Relaxed structures: Ge0.875Sn0.125/Si0.0625Ge0.9375 on Ge0.9Sn0.1(001)

Each layer is strained to the substrate's lattice, and an alloy is one quasirandom cell.

Bulk Si0.0625Ge0.9375, strained in its (001) plane (Si0.0625Ge0.9375), relaxed in r2SCAN+rVV10:
{"group": "C2", "cell": {"a": 11.478, "b": 11.478, "c": 11.124, "beta": 90.0}, "sites": [["Ge", "2a", 0, 0.0035, 0], ["Ge", "2a", 0, 0.5, 0], ["Ge", "2b", 0, 0.4994, 0.5], ["Ge", "2b", 0, 0, 0.5], ["Ge", "4c", 0.0002, 0.7503, 0.7506], ["Ge", "4c", 0.0017, 0.2483, 0.752], ["Ge", "4c", 0.1245, 0.125, 0.3744], ["Ge", "4c", 0.1249, 0.8755, 0.6256], ["Ge", "4c", 0.125, 0.3745, 0.1244], ["Ge", "4c", 0.125, 0.3745, 0.6255], ["Ge", "4c", 0.1251, 0.8755, 0.1245], ["Ge", "4c", 0.1255, 0.625, 0.8756], ["Ge", "4c", 0.1255, 0.625, 0.3744], ["Ge", "4c", 0.2479, 0.0014, 0.7526], ["Ge", "4c", 0.2482, 0.2483, 0.998], ["Ge", "4c", 0.2497, 0.2503, 0.4994], ["Ge", "4c", 0.25, 0.9999, 0.2501], ["Si", "4c", 0.1244, 0.1251, 0.8756]]}

A superlattice of the two layers (88 Ge, 3 Si and 5 Sn atoms), relaxed in r2SCAN:
96
Lattice="8.1162 0 0 0 8.1162 0 0 0 34.0466" pbc="T T T"
Ge 4.067 4.057 0.746
Ge 8.108 4.089 0.708
Ge 8.112 8.079 0.74
Ge 4.066 8.113 0.776
Ge 2.013 4.084 2.1
Ge 6.105 4.071 2.157
Ge 2.015 8.084 2.151
Ge 6.107 8.097 2.176
Ge 6.181 2.03 3.543
Ge 1.943 2.052 3.451
Ge 2.04 6.055 3.574
Ge 6.082 6.08 3.614
Ge 0.053 2.048 4.98
Sn 4.016 2.044 4.987
Ge 0.024 6.065 4.983
Ge 4.039 6.057 5.039
Ge 0.105 8.107 6.345
Ge 0.027 4.067 6.434
Ge 3.94 8.038 6.463
Ge 4.045 4.117 6.551
Sn 6.116 0.055 7.848
Ge 6.129 4.025 7.862
Ge 2 4.089 7.939
Ge 1.985 8.08 7.927
Ge 1.947 2.028 9.298
Ge 6.185 2.128 9.373
Ge 2.009 6.084 9.417
Sn 6.091 6.013 9.503
Sn 4.046 2.05 10.845
Ge 0.028 2.054 10.84
Ge 0.107 6.074 10.936
Ge 3.941 6.071 10.956
Ge 0.023 0.006 12.273
Ge 0.047 4.061 12.315
Ge 4.014 4.122 12.422
Ge 4.037 8.056 12.38
Ge 6.121 4.092 13.728
Ge 6.122 8.085 13.71
Ge 1.994 4.065 13.805
Ge 1.994 8.114 13.755
Ge 1.943 2.019 15.141
Ge 6.174 2.022 15.077
Ge 2.002 6.1 15.2
Ge 6.113 6.098 15.188
Sn 4.072 2.018 16.604
Ge 8.104 2.019 16.592
Ge -0.001 6.098 16.623
Ge 4.057 6.1 16.592
Ge 0.019 0.003 18.036
Ge 8.111 4.056 18.002
Ge 4.064 4.152 18.071
Ge 4.035 8.023 18.109
Ge 2.013 4.076 19.43
Ge 6.103 4.081 19.442
Si 2.012 8.097 19.436
Ge 6.101 8.095 19.452
Ge 2.031 2.001 20.792
Ge 6.083 2.031 20.82
Ge 1.998 6.114 20.832
Ge 6.114 6.086 20.867
Ge 0.004 2.025 22.213
Ge 4.052 2.025 22.216
Ge 4.05 6.09 22.218
Ge 0.005 6.09 22.277
Ge 0 0.017 23.648
Ge 4.056 0 23.624
Ge 0.005 4.04 23.642
Ge 4.052 4.057 23.618
Ge 2.036 0.009 25.035
Ge 6.079 0.008 25.035
Ge 2.036 4.048 25.034
Ge 6.079 4.048 25.034
Ge 2.06 2.029 26.448
Ge 2.03 6.086 26.419
Ge 6.086 6.09 26.427
Ge 6.055 2.024 26.457
Ge 0.005 2.025 27.825
Si 4.051 2.025 27.823
Ge 0.005 6.09 27.825
Ge 4.053 6.089 27.824
Ge 0.03 0.001 29.237
Ge 4.028 0.032 29.206
Ge 4.056 4.024 29.188
Ge 0.002 4.056 29.218
Si 2.038 0.007 30.601
Ge 6.078 0.008 30.591
Ge 2.038 4.049 30.606
Ge 6.078 4.047 30.601
Ge 2.029 1.996 31.993
Ge 6.088 2.021 32.008
Ge 2.047 6.117 31.966
Ge 6.07 6.092 31.974
Ge 8.112 6.095 33.339
Ge 0.001 2.017 33.408
Ge 4.059 2.018 33.406
Ge 4.063 6.095 33.401
